Relaxed structures from a DFT study of Si substituting for Al at the Σ9 (221)[1-10] symmetric tilt grain boundary in CsCl-type RuAl

They can include metastable forms and reference structures, such as a clean host or a free molecule. Learned potentials proposed many of the starting structures, and made any amorphous part.

A periodic cell (Al71Ru72Si), relaxed in r2SCAN with the first 21 atoms held:
144
Lattice="6.328 6.328 0 -6.328 6.328 0 0 0 24.4298" pbc="T T T"
Al 0 2.816 0
Ru -2.109 4.213 0
Ru 2.109 4.213 0
Al -4.219 5.723 0
Al 0 5.723 0
Al 4.219 5.723 0
Al -2.109 9.144 0
Al 2.109 9.144 0
Ru 0 10.541 0
Ru -4.219 7.875 1.265
Ru 0 7.875 1.265
Ru 4.219 7.875 1.265
Al -2.109 6.27 1.67
Al 2.109 6.27 1.67
Al 0 12.598 1.67
Al -2.109 6.27 22.76
Al 2.109 6.27 22.76
Al 0 12.598 22.76
Ru -4.219 7.875 23.165
Ru 0 7.875 23.165
Ru 4.219 7.875 23.165
Ru -4.218 4.907 2.189
Ru 0.001 4.907 2.19
Ru 4.22 4.907 2.189
Al -2.108 3.623 2.652
Al 2.111 3.623 2.652
Al 0.002 9.95 2.655
Ru 0.002 2.119 2.94
Ru -2.107 8.446 2.941
Ru 2.111 8.446 2.941
Al -4.217 7.013 3.683
Al 0.001 7.013 3.684
Al 4.22 7.012 3.683
Ru -2.109 5.639 4.165
Ru 2.11 5.639 4.165
Ru 0.001 11.967 4.166
Al 0.001 4.196 4.647
Al -2.108 10.523 4.648
Al 2.109 10.523 4.648
Ru -2.109 2.82 5.093
Ru 2.11 2.82 5.093
Ru 0 9.147 5.097
Al 0.001 1.448 5.557
Al -2.109 7.776 5.559
Al 2.11 7.776 5.559
Ru -4.218 6.331 6.11
Ru 0.001 6.332 6.112
Ru 4.219 6.33 6.11
Al -2.109 4.885 6.663
Al 2.11 4.885 6.663
Al 0.001 11.213 6.665
Ru 0.001 3.512 7.123
Ru -2.107 9.84 7.127
Ru 2.109 9.84 7.127
Al -2.11 2.137 7.571
Al 2.112 2.136 7.571
Al 0.001 8.466 7.584
Ru 0.001 0.698 8.057
Ru -2.104 7.023 8.06
Ru 2.105 7.023 8.06
Al -4.22 5.649 8.536
Al 0 5.647 8.537
Al 4.22 5.649 8.536
Ru -2.11 4.21 9.268
Ru 2.109 4.21 9.268
Ru 0 10.539 9.275
Al -0.001 2.719 9.572
Al -2.098 9.035 9.57
Al 2.097 9.035 9.57
Ru -4.216 7.759 10.03
Ru 4.216 7.759 10.03
Ru 0 7.73 10.093
Al 0.001 0.062 10.547
Al -2.12 6.375 10.546
Al 2.121 6.375 10.547
Ru -4.21 4.785 10.952
Ru 0.003 4.826 10.958
Ru 4.215 4.785 10.952
Ru 0 2.133 12.215
Al -2.121 3.506 12.214
Al 2.121 3.506 12.215
Al -4.218 6.941 12.215
Si -0.001 6.914 12.215
Al 4.216 6.941 12.215
Ru -2.064 8.417 12.216
Ru 2.063 8.417 12.216
Al 0 9.889 12.209
Ru -4.213 4.785 13.479
Ru 0 4.826 13.472
Ru 4.213 4.785 13.479
Al 0 0.064 13.884
Al -2.121 6.376 13.884
Al 2.121 6.376 13.884
Ru 0 7.731 14.337
Ru -4.216 7.76 14.4
Ru 4.216 7.76 14.4
Al 0 2.72 14.859
Al -2.098 9.035 14.861
Al 2.098 9.035 14.862
Ru -2.11 4.211 15.161
Ru 2.11 4.211 15.161
Ru 0 10.541 15.152
Al 0 5.648 15.893
Al -4.22 5.65 15.894
Al 4.22 5.65 15.894
Ru 0 0.7 16.374
Ru -2.105 7.024 16.372
Ru 2.105 7.024 16.371
Al 0 8.467 16.846
Al -2.111 2.138 16.859
Al 2.111 2.138 16.859
Ru 0 3.514 17.308
Ru -2.109 9.842 17.304
Ru 2.108 9.842 17.304
Al -2.11 4.885 17.767
Al 2.109 4.885 17.767
Al 0 11.213 17.764
Ru -4.219 6.331 18.32
Ru 0 6.332 18.318
Ru 4.218 6.331 18.32
Al 0 1.449 18.874
Al -2.11 7.777 18.872
Al 2.109 7.777 18.872
Ru -2.11 2.819 19.337
Ru 2.11 2.819 19.337
Ru 0 9.146 19.332
Al 0 4.195 19.783
Al -2.109 10.522 19.782
Al 2.108 10.522 19.782
Ru -2.11 5.638 20.264
Ru 2.109 5.638 20.264
Ru -0.001 11.966 20.263
Al -4.219 7.013 20.747
Al 0 7.013 20.746
Al 4.218 7.013 20.747
Ru 0 2.118 21.49
Ru -2.109 8.446 21.49
Ru 2.109 8.445 21.49
Al -2.11 3.623 21.777
Al 2.109 3.623 21.777
Al 0 9.95 21.775
Ru -4.219 4.906 22.24
Ru 0 4.906 22.24
Ru 4.219 4.906 22.24

A periodic cell (Al71Ru72Si), relaxed in r2SCAN with the first 21 atoms held:
144
Lattice="6.328 6.328 0 -6.328 6.328 0 0 0 24.4298" pbc="T T T"
Al 0 2.816 0
Ru -2.109 4.213 0
Ru 2.109 4.213 0
Al -4.219 5.723 0
Al 0 5.723 0
Al 4.219 5.723 0
Al -2.109 9.144 0
Al 2.109 9.144 0
Ru 0 10.541 0
Ru -4.219 7.875 1.265
Ru 0 7.875 1.265
Ru 4.219 7.875 1.265
Al -2.109 6.27 1.67
Al 2.109 6.27 1.67
Al 0 12.598 1.67
Al -2.109 6.27 22.76
Al 2.109 6.27 22.76
Al 0 12.598 22.76
Ru -4.219 7.875 23.165
Ru 0 7.875 23.165
Ru 4.219 7.875 23.165
Ru -4.218 4.905 2.189
Ru 0.001 4.906 2.188
Ru 4.219 4.906 2.188
Al -2.108 3.623 2.65
Al 2.111 3.622 2.653
Al 0.001 9.951 2.651
Ru 0.002 2.117 2.94
Ru -2.107 8.445 2.94
Ru 2.111 8.446 2.941
Al -4.217 7.011 3.679
Al 0.002 7.01 3.683
Al 4.219 7.01 3.683
Ru -2.109 5.636 4.165
Ru 2.11 5.637 4.165
Ru 0 11.964 4.165
Al 0 4.189 4.645
Al -2.108 10.517 4.645
Al 2.11 10.52 4.652
Ru -2.115 2.819 5.092
Ru 2.11 2.815 5.092
Ru 0.006 9.147 5.092
Al -0.001 1.445 5.557
Al -2.107 7.773 5.557
Al 2.11 7.771 5.567
Ru -4.218 6.324 6.102
Ru 0.003 6.32 6.109
Ru 4.217 6.32 6.109
Al -2.112 4.879 6.662
Al 2.11 4.888 6.663
Al 0.005 11.207 6.662
Ru 0.001 3.511 7.125
Ru -2.108 9.839 7.125
Ru 2.11 9.827 7.172
Al -2.092 2.123 7.543
Al -0.016 8.451 7.543
Al 2.11 2.129 7.569
Ru -0.009 0.689 8.059
Ru -2.099 7.017 8.059
Ru 2.11 7.049 8.08
Al 0.004 5.642 8.543
Al 4.215 5.642 8.543
Al -4.218 5.681 8.52
Ru 2.109 4.202 9.245
Ru -2.162 4.184 9.269
Ru 0.052 10.512 9.27
Si 2.109 9.003 9.543
Al -0.01 2.707 9.568
Al -2.099 9.035 9.567
Ru -4.218 7.751 10.03
Ru 0.051 7.775 10.011
Ru 4.169 7.775 10.011
Al -0.001 0.051 10.537
Al -2.106 6.379 10.537
Al 2.11 6.326 10.564
Ru -4.215 4.714 10.903
Ru -0.034 4.78 10.951
Ru 4.257 4.779 10.951
Al 2.109 3.512 12.107
Ru -0.001 2.112 12.206
Al -4.219 6.913 12.206
Al -0.008 6.938 12.198
Al 4.226 6.938 12.198
Ru -2.11 8.44 12.206
Ru 2.109 8.462 12.155
Al -2.092 3.515 12.41
Al -0.017 9.843 12.408
Ru -4.219 4.789 13.454
Ru 0.034 4.793 13.482
Ru 4.185 4.793 13.482
Al -0.004 0.05 13.884
Al -2.106 6.378 13.884
Al 2.109 6.41 13.872
Ru -4.219 7.757 14.392
Ru 0.004 7.758 14.387
Ru 4.214 7.757 14.387
Al -0.008 2.711 14.86
Al -2.101 9.038 14.859
Al 2.109 9.057 14.857
Ru 2.109 4.215 15.142
Ru -2.102 4.221 15.18
Ru -0.008 10.549 15.18
Al -4.219 5.649 15.883
Al -0.001 5.654 15.897
Al 4.22 5.654 15.897
Ru 0 0.7 16.376
Ru -2.109 7.028 16.376
Ru 2.109 7.03 16.369
Al -2.11 2.141 16.853
Al 2.109 2.142 16.853
Al 0 8.47 16.853
Ru 0.001 3.518 17.307
Ru -2.111 9.846 17.307
Ru 2.109 9.844 17.306
Al -2.11 4.889 17.772
Al 2.109 4.889 17.764
Al 0 11.217 17.772
Ru -4.219 6.334 18.316
Ru 0.001 6.335 18.322
Ru 4.217 6.334 18.322
Al 0 1.45 18.874
Al -2.11 7.778 18.874
Al 2.109 7.78 18.871
Ru -2.108 2.82 19.336
Ru 2.109 2.821 19.335
Ru -0.001 9.148 19.336
Al 0 4.196 19.784
Al -2.11 10.524 19.784
Al 2.109 10.524 19.782
Ru -2.11 5.639 20.266
Ru 2.109 5.639 20.264
Ru 0 11.967 20.265
Al -4.219 7.014 20.745
Al 0 7.014 20.748
Al 4.218 7.014 20.748
Ru 0 2.119 21.491
Ru -2.11 8.446 21.49
Ru 2.109 8.446 21.489
Al -2.11 3.623 21.777
Al 2.109 3.623 21.777
Al 0 9.951 21.777
Ru -4.219 4.907 22.24
Ru 0 4.906 22.241
Ru 4.218 4.907 22.241

A periodic cell (Al71Ru72Si), relaxed in r2SCAN with the first 21 atoms held:
144
Lattice="6.328 6.328 0 -6.328 6.328 0 0 0 24.4298" pbc="T T T"
Al 0 2.816 0
Ru -2.109 4.213 0
Ru 2.109 4.213 0
Al -4.219 5.723 0
Al 0 5.723 0
Al 4.219 5.723 0
Al -2.109 9.144 0
Al 2.109 9.144 0
Ru 0 10.541 0
Ru -4.219 7.875 1.265
Ru 0 7.875 1.265
Ru 4.219 7.875 1.265
Al -2.109 6.27 1.67
Al 2.109 6.27 1.67
Al 0 12.598 1.67
Al -2.109 6.27 22.76
Al 2.109 6.27 22.76
Al 0 12.598 22.76
Ru -4.219 7.875 23.165
Ru 0 7.875 23.165
Ru 4.219 7.875 23.165
Ru -4.218 4.908 2.189
Ru 0.001 4.908 2.189
Ru 4.219 4.908 2.189
Al -2.108 3.624 2.653
Al 2.111 3.625 2.652
Al 0.002 9.952 2.653
Ru 0.002 2.12 2.938
Ru -2.108 8.448 2.938
Ru 2.112 8.448 2.939
Al -4.217 7.015 3.683
Al 0.001 7.016 3.68
Al 4.22 7.016 3.68
Ru -2.109 5.641 4.164
Ru 2.11 5.642 4.164
Ru 0.001 11.969 4.164
Al 0 4.198 4.646
Al -2.108 10.526 4.646
Al 2.11 10.526 4.648
Ru -2.109 2.822 5.095
Ru 2.11 2.824 5.092
Ru 0 9.15 5.095
Al 0 1.45 5.554
Al -2.109 7.778 5.554
Al 2.11 7.781 5.559
Ru -4.218 6.337 6.11
Ru 0.006 6.336 6.104
Ru 4.214 6.337 6.104
Al -2.11 4.891 6.661
Al 2.11 4.889 6.66
Al 0.003 11.219 6.661
Ru 0.001 3.514 7.124
Ru -2.108 9.842 7.124
Ru 2.11 9.841 7.127
Al -2.112 2.138 7.577
Al 2.11 2.149 7.573
Al 0.004 8.466 7.577
Ru 0.003 0.706 8.054
Ru -2.112 7.034 8.055
Ru 2.11 7.005 8.093
Al -0.033 5.644 8.511
Al 4.252 5.644 8.511
Al -4.219 5.654 8.536
Ru -2.098 4.216 9.272
Ru 2.109 4.269 9.299
Ru -0.012 10.544 9.271
Al -0.012 2.716 9.573
Al -2.098 9.044 9.573
Al 2.109 9.071 9.551
Ru 0.031 7.726 10.034
Ru 4.188 7.726 10.033
Ru -4.218 7.767 10.024
Al -0.011 0.054 10.542
Al -2.098 6.382 10.542
Si 2.11 6.453 10.481
Ru 0.095 4.81 10.945
Ru 4.129 4.81 10.945
Ru -4.216 4.8 10.953
Al -2.117 3.516 12.117
Al 0.007 9.843 12.112
Ru -0.013 2.117 12.206
Al -4.219 6.939 12.207
Al 0.005 6.927 12.225
Al 4.212 6.927 12.225
Ru -2.098 8.444 12.207
Ru 2.109 8.394 12.174
Al 2.109 3.476 12.429
Ru -4.22 4.771 13.472
Ru -0.026 4.78 13.479
Ru 4.245 4.78 13.479
Al 0.004 0.059 13.879
Al -2.115 6.386 13.879
Al 2.109 6.363 13.903
Ru -4.219 7.742 14.398
Ru 0.001 7.748 14.406
Ru 4.217 7.749 14.406
Al 0.008 2.705 14.867
Al -2.118 9.033 14.867
Al 2.109 9.025 14.857
Ru -2.111 4.203 15.145
Ru 0.001 10.531 15.145
Ru 2.109 4.21 15.186
Al -4.219 5.636 15.894
Al 0.001 5.642 15.896
Al 4.217 5.642 15.895
Ru 0.001 0.687 16.376
Ru -2.11 7.016 16.376
Ru 2.109 7.02 16.385
Al -2.107 2.133 16.861
Al 2.109 2.133 16.859
Al -0.003 8.461 16.862
Ru -0.001 3.508 17.308
Ru -2.11 9.836 17.308
Ru 2.109 9.836 17.305
Al -2.109 4.877 17.766
Al 2.109 4.88 17.776
Al -0.001 11.205 17.766
Ru -4.219 6.325 18.32
Ru -0.002 6.326 18.323
Ru 4.22 6.326 18.323
Al 0 1.445 18.875
Al -2.109 7.773 18.875
Al 2.109 7.773 18.88
Ru -2.11 2.815 19.338
Ru 2.109 2.813 19.339
Ru 0.001 9.143 19.338
Al 0 4.19 19.785
Al -2.11 10.518 19.785
Al 2.109 10.519 19.784
Ru -2.11 5.635 20.265
Ru 2.109 5.635 20.267
Ru -0.001 11.963 20.265
Al -4.219 7.009 20.748
Al -0.001 7.01 20.749
Al 4.218 7.01 20.749
Ru 0 2.116 21.49
Ru -2.11 8.444 21.491
Ru 2.109 8.445 21.492
Al -2.109 3.622 21.778
Al 2.109 3.621 21.778
Al -0.001 9.95 21.778
Ru -4.219 4.905 22.241
Ru 0 4.905 22.241
Ru 4.218 4.905 22.242

A periodic cell (Al71Ru72Si), relaxed in r2SCAN with the first 21 atoms held:
144
Lattice="6.328 6.328 0 -6.328 6.328 0 0 0 24.4298" pbc="T T T"
Al 0 2.816 0
Ru -2.109 4.213 0
Ru 2.109 4.213 0
Al -4.219 5.723 0
Al 0 5.723 0
Al 4.219 5.723 0
Al -2.109 9.144 0
Al 2.109 9.144 0
Ru 0 10.541 0
Ru -4.219 7.875 1.265
Ru 0 7.875 1.265
Ru 4.219 7.875 1.265
Al -2.109 6.27 1.67
Al 2.109 6.27 1.67
Al 0 12.598 1.67
Al -2.109 6.27 22.76
Al 2.109 6.27 22.76
Al 0 12.598 22.76
Ru -4.219 7.875 23.165
Ru 0 7.875 23.165
Ru 4.219 7.875 23.165
Ru -4.218 4.908 2.187
Ru 0.001 4.908 2.188
Ru 4.219 4.908 2.187
Al -2.108 3.625 2.649
Al 2.111 3.625 2.648
Al 0.001 9.954 2.647
Ru 0.002 2.12 2.935
Ru -2.107 8.448 2.934
Ru 2.111 8.448 2.934
Al -4.217 7.014 3.678
Al 0.001 7.014 3.679
Al 4.219 7.014 3.678
Ru -2.108 5.64 4.161
Ru 2.109 5.64 4.161
Ru 0 11.969 4.161
Al 0.001 4.194 4.643
Al -2.109 10.525 4.64
Al 2.11 10.525 4.641
Ru -2.11 2.821 5.086
Ru 2.11 2.82 5.086
Ru 0 9.151 5.085
Al -2.109 7.78 5.546
Al 2.109 7.78 5.546
Al 0 1.452 5.55
Ru -4.219 6.334 6.1
Ru 0 6.33 6.104
Ru 4.22 6.333 6.1
Al -2.108 4.882 6.654
Al 2.109 4.882 6.654
Al 0.001 11.215 6.657
Ru 0.001 3.512 7.121
Ru -2.108 9.846 7.116
Ru 2.11 9.845 7.116
Al -2.11 2.142 7.565
Al 2.111 2.142 7.564
Al 0.001 8.467 7.554
Ru 0 0.701 8.049
Ru -2.109 7.02 8.038
Ru 2.11 7.019 8.039
Al 0 5.638 8.529
Al -4.216 5.663 8.522
Al 4.216 5.662 8.523
Ru -2.124 4.222 9.272
Ru 2.124 4.221 9.273
Ru 0 10.552 9.265
Al -2.098 9.029 9.544
Al 2.097 9.03 9.544
Al -0.001 2.718 9.556
Ru 0 7.725 9.993
Ru -4.208 7.77 10.029
Ru 4.208 7.77 10.03
Al 0 0.094 10.531
Al -2.116 6.387 10.539
Al 2.117 6.387 10.54
Ru -4.253 4.782 10.918
Ru 0.004 4.775 10.948
Ru 4.259 4.78 10.919
Ru -0.001 2.124 12.218
Al -2.135 3.51 12.19
Al 2.134 3.51 12.197
Al -4.215 6.941 12.209
Al -0.001 6.91 12.195
Al 4.213 6.941 12.21
Ru -2.017 8.5 12.209
Ru 2.015 8.501 12.209
Si -0.002 9.744 12.908
Ru -4.224 4.787 13.45
Ru -0.002 4.776 13.488
Ru 4.222 4.787 13.451
Al 0 0.045 13.899
Al -2.111 6.391 13.876
Al 2.109 6.392 13.876
Ru -0.001 7.742 14.398
Ru -4.209 7.761 14.395
Ru 4.208 7.761 14.396
Al 0 2.697 14.873
Al -2.108 9.059 14.891
Al 2.106 9.059 14.891
Ru -2.1 4.214 15.155
Ru 2.099 4.215 15.155
Ru -0.001 10.547 15.257
Al -4.212 5.643 15.88
Al -0.001 5.633 15.914
Al 4.211 5.644 15.881
Ru 0 0.687 16.382
Ru -2.108 7.024 16.376
Ru 2.107 7.024 16.376
Al -2.111 2.137 16.861
Al 2.11 2.137 16.86
Al -0.001 8.459 16.869
Ru -0.001 3.51 17.316
Ru -2.111 9.843 17.322
Ru 2.11 9.843 17.323
Al -2.109 4.884 17.769
Al 2.108 4.884 17.769
Al -0.001 11.221 17.811
Ru -4.215 6.33 18.32
Ru 0 6.329 18.333
Ru 4.214 6.33 18.32
Al 0 1.442 18.878
Al -2.111 7.775 18.876
Al 2.11 7.775 18.876
Ru -2.107 2.818 19.342
Ru 2.106 2.818 19.341
Ru 0 9.14 19.348
Al -0.001 4.192 19.79
Al -2.11 10.522 19.79
Al 2.109 10.522 19.791
Ru -2.11 5.636 20.268
Ru 2.108 5.636 20.267
Ru -0.001 11.966 20.279
Al -4.218 7.011 20.747
Al 4.217 7.012 20.748
Al -0.001 7.009 20.755
Ru 0 2.117 21.494
Ru -2.11 8.445 21.492
Ru 2.109 8.445 21.493
Al -2.11 3.623 21.78
Al 2.109 3.623 21.78
Al -0.001 9.95 21.783
Ru -4.218 4.905 22.244
Ru 0 4.904 22.244
Ru 4.218 4.905 22.243

A slab (Al71Ru72Si, net moment 7.3 μB), relaxed in r2SCAN with the first 21 atoms held:
144
Lattice="6.328 6.328 0 -6.328 6.328 0 0 0 36.23" pbc="T T F"
Al -2.109 6.254 15.664
Al 2.109 6.254 15.664
Al 0 12.582 15.664
Ru -4.219 7.867 16.067
Ru 0 7.867 16.067
Ru 4.219 7.867 16.067
Ru -2.109 4.2 17.331
Ru 2.109 4.2 17.331
Al -4.219 5.71 17.33
Al 0 5.71 17.33
Al 4.219 5.71 17.33
Ru 0 10.528 17.331
Al 0 2.807 17.37
Al -2.109 9.135 17.37
Al 2.109 9.135 17.37
Ru -4.219 7.859 18.601
Ru 0 7.859 18.601
Ru 4.219 7.859 18.601
Al -2.109 6.256 18.995
Al 2.109 6.256 18.995
Al 0 12.584 18.995
Ru -4.222 5.037 6.497
Ru 0.175 5.011 6.45
Ru 4.043 5.01 6.451
Al -2.016 6.395 6.816
Al 6.231 6.397 6.814
Si 2.109 6.437 6.912
Ru -4.22 7.651 7.24
Ru 0.067 7.696 7.266
Ru 4.148 7.697 7.266
Al -0.02 2.746 7.738
Al -2.092 9.073 7.737
Al 2.108 9.086 7.792
Ru -2.141 4.199 8.05
Ru 0.029 10.528 8.049
Ru 2.108 4.218 8.066
Al -0.04 5.625 8.826
Al 4.257 5.625 8.826
Al -4.219 5.647 8.866
Ru -0.006 0.699 9.266
Ru -2.105 7.027 9.267
Ru 2.108 6.99 9.264
Al 2.108 2.109 9.725
Al 0.004 8.441 9.738
Al 4.212 8.44 9.738
Ru -0.001 3.49 10.195
Ru -2.11 9.818 10.195
Ru 2.108 9.818 10.22
Al -2.11 4.88 10.668
Al 2.109 4.872 10.685
Al -0.001 11.208 10.668
Ru -4.218 6.326 11.234
Ru 0.002 6.322 11.219
Ru 4.216 6.322 11.22
Al -0.003 1.435 11.772
Al -2.106 7.763 11.772
Al 2.109 7.763 11.787
Ru -2.11 2.813 12.233
Ru 2.109 2.809 12.231
Ru -0.001 9.141 12.233
Al -0.001 4.183 12.68
Al -2.11 10.511 12.68
Al 2.108 10.511 12.69
Ru -2.111 5.632 13.166
Ru 2.108 5.629 13.17
Ru -0.001 11.96 13.166
Al -0.001 7.008 13.646
Al 4.219 7.007 13.646
Al -4.219 7.009 13.653
Ru -0.001 2.11 14.4
Ru -2.107 8.438 14.4
Ru 2.11 8.437 14.403
Al -2.109 3.614 14.674
Al 2.11 3.611 14.673
Al 0.001 9.942 14.674
Ru -4.218 4.896 15.142
Ru 0 4.896 15.139
Ru 4.219 4.896 15.139
Ru -4.219 4.89 19.518
Ru 0 4.89 19.518
Ru 4.218 4.89 19.518
Al -2.11 3.608 19.982
Al 2.109 3.607 19.982
Al 0 9.936 19.982
Ru -0.001 2.097 20.278
Ru -2.11 8.425 20.278
Ru 2.109 8.425 20.278
Al -4.22 6.988 21.029
Al -0.001 6.988 21.029
Al 4.218 6.988 21.029
Ru -2.11 5.624 21.489
Ru 2.108 5.624 21.489
Ru -0.001 11.952 21.489
Al -0.001 4.188 21.975
Al -2.11 10.516 21.975
Al 2.108 10.516 21.975
Ru -2.11 2.798 22.42
Ru 2.108 2.798 22.42
Ru -0.001 9.126 22.419
Al -0.001 1.427 22.899
Al -2.11 7.755 22.899
Al 2.108 7.755 22.899
Ru -4.22 6.322 23.477
Ru -0.001 6.321 23.477
Ru 4.217 6.321 23.477
Al -2.11 4.882 23.954
Al 2.108 4.882 23.954
Al -0.001 11.21 23.954
Ru -0.001 3.507 24.443
Ru -2.11 9.835 24.443
Ru 2.108 9.835 24.443
Al -2.11 2.123 24.913
Al 2.109 2.123 24.913
Al -0.001 8.45 24.913
Ru 0 0.68 25.41
Ru -2.11 7.008 25.41
Ru 2.109 7.008 25.41
Al -4.22 5.586 25.972
Al -0.001 5.586 25.972
Al 4.218 5.586 25.972
Ru -2.111 4.217 26.447
Ru 2.108 4.217 26.447
Ru -0.001 10.544 26.447
Al -0.001 2.788 26.903
Al -2.111 9.116 26.903
Al 2.108 9.116 26.903
Ru -4.22 7.711 27.358
Ru -0.001 7.711 27.358
Ru 4.217 7.711 27.358
Al -0.002 0 27.901
Al -2.111 6.328 27.901
Al 2.108 6.328 27.901
Ru -4.221 4.895 28.494
Ru -0.002 4.894 28.493
Ru 4.217 4.895 28.494
Al -2.111 3.473 28.87
Al 2.108 3.473 28.87
Al -0.001 9.801 28.87
Ru -0.001 2.109 29.371
Ru -2.11 8.437 29.371
Ru 2.108 8.437 29.371
Al -4.22 7.091 29.734
Al -0.002 7.09 29.734
Al 4.217 7.091 29.734

A slab (Al71Ru72Si, net moment 8.3 μB), relaxed in r2SCAN with the first 21 atoms held:
144
Lattice="6.328 6.328 0 -6.328 6.328 0 0 0 36.23" pbc="T T F"
Al -2.109 6.254 15.664
Al 2.109 6.254 15.664
Al 0 12.582 15.664
Ru -4.219 7.867 16.067
Ru 0 7.867 16.067
Ru 4.219 7.867 16.067
Ru -2.109 4.2 17.331
Ru 2.109 4.2 17.331
Al -4.219 5.71 17.33
Al 0 5.71 17.33
Al 4.219 5.71 17.33
Ru 0 10.528 17.331
Al 0 2.807 17.37
Al -2.109 9.135 17.37
Al 2.109 9.135 17.37
Ru -4.219 7.859 18.601
Ru 0 7.859 18.601
Ru 4.219 7.859 18.601
Al -2.109 6.256 18.995
Al 2.109 6.256 18.995
Al 0 12.584 18.995
Ru -4.221 4.967 6.488
Ru -0.003 4.967 6.489
Ru 4.217 4.967 6.488
Al -0.001 0.104 6.807
Al -2.112 6.432 6.807
Al 2.108 6.431 6.807
Ru -4.221 7.7 7.257
Ru -0.002 7.699 7.257
Ru 4.217 7.699 7.257
Al -0.002 2.72 7.772
Al -2.112 9.048 7.772
Al 2.107 9.048 7.772
Ru -2.112 4.199 8.021
Ru 2.107 4.199 8.022
Ru -0.002 10.527 8.021
Al -4.22 5.651 8.837
Al -0.002 5.651 8.838
Al 4.217 5.651 8.837
Ru -0.001 0.684 9.278
Ru -2.111 7.012 9.278
Ru 2.108 7.012 9.278
Al -2.111 2.11 9.738
Al 2.108 2.11 9.738
Al -0.002 8.438 9.738
Ru -0.001 3.495 10.2
Ru -2.111 9.823 10.2
Ru 2.108 9.823 10.2
Al -2.11 4.874 10.669
Al 2.108 4.874 10.669
Al -0.001 11.202 10.669
Ru -4.219 6.319 11.228
Ru 0 6.319 11.228
Ru 4.218 6.319 11.228
Al -0.001 1.436 11.774
Al -2.11 7.764 11.774
Al 2.109 7.764 11.774
Ru -2.11 2.813 12.231
Ru 2.108 2.813 12.231
Ru -0.001 9.141 12.231
Al -0.001 4.181 12.684
Al -2.111 10.509 12.684
Al 2.108 10.509 12.684
Ru -2.111 5.631 13.167
Ru 2.108 5.631 13.167
Ru -0.002 11.959 13.167
Al -4.219 7.009 13.649
Al -0.001 7.009 13.649
Al 4.218 7.009 13.649
Ru 0 2.11 14.4
Ru -2.109 8.438 14.4
Ru 2.11 8.438 14.4
Al -2.109 3.613 14.673
Al 2.11 3.613 14.673
Al 0 9.941 14.673
Ru -4.219 4.897 15.14
Ru 0 4.896 15.14
Ru 4.219 4.897 15.14
Ru -4.218 4.891 19.519
Ru 0 4.889 19.518
Ru 4.218 4.891 19.519
Al -2.109 3.607 19.983
Al 2.11 3.607 19.983
Al 0 9.937 19.977
Ru 0 2.097 20.279
Ru -2.109 8.426 20.278
Ru 2.11 8.426 20.278
Al -4.218 6.989 21.03
Al 0 6.987 21.029
Al 4.219 6.989 21.03
Ru -2.109 5.624 21.49
Ru 2.11 5.624 21.49
Ru 0 11.952 21.488
Al 0.001 4.188 21.977
Al -2.109 10.517 21.977
Al 2.111 10.517 21.977
Ru -2.108 2.799 22.421
Ru 2.11 2.798 22.422
Ru 0.001 9.129 22.412
Al 0.001 1.425 22.902
Al -2.108 7.757 22.898
Al 2.11 7.757 22.898
Ru -4.218 6.322 23.478
Ru 0.001 6.32 23.477
Ru 4.219 6.322 23.478
Al -2.106 4.883 23.958
Al 2.109 4.883 23.958
Al 0.001 11.212 23.953
Ru 0.002 3.503 24.446
Ru -2.112 9.836 24.446
Ru 2.116 9.836 24.446
Al -2.107 2.12 24.918
Al 2.111 2.12 24.918
Al 0.002 8.461 24.886
Ru 0.002 0.681 25.417
Ru -2.103 7.012 25.41
Ru 2.107 7.011 25.41
Al -4.214 5.586 25.976
Al 0.002 5.576 25.973
Al 4.218 5.586 25.976
Ru 0.002 10.542 26.441
Ru -2.102 4.212 26.454
Ru 2.105 4.212 26.455
Al 0.002 2.789 26.915
Al -2.109 9.118 26.913
Al 2.112 9.118 26.913
Ru 0.002 7.708 27.337
Ru -4.214 7.712 27.37
Ru 4.217 7.712 27.37
Al 0.002 0.002 27.906
Al -2.122 6.314 27.884
Al 2.125 6.314 27.885
Ru -4.217 4.888 28.495
Ru 4.22 4.889 28.496
Ru 0.002 4.952 28.539
Al -2.118 3.47 28.882
Al 2.123 3.47 28.882
Al 0.002 9.815 28.861
Ru 0.002 2.121 29.382
Ru -2.048 8.37 29.382
Ru 2.052 8.371 29.381
Si 0.002 7.119 29.592
Al -4.224 7.083 29.739
Al 4.227 7.083 29.739
